Relaxed crystal structures

KTl2TaTe4 (I-42m), relaxed in r2SCAN+rVV10:
{"group": "I-42m", "cell": {"a": 8.286, "c": 8.436}, "sites": [["Tl", "4c", 0, 0.5, 0], ["K", "2a", 0, 0, 0], ["Ta", "2b", 0, 0, 0.5], ["Te", "8i", 0.1861, 0.1861, 0.3293]]}

LiTl2TaTe4 (I-42m), relaxed in r2SCAN+rVV10:
{"group": "I-42m", "cell": {"a": 8.566, "c": 7.052}, "sites": [["Tl", "4c", 0, 0.5, 0], ["Li", "2a", 0, 0, 0], ["Ta", "2b", 0, 0, 0.5], ["Te", "8i", 0.173, 0.173, 0.2788]]}
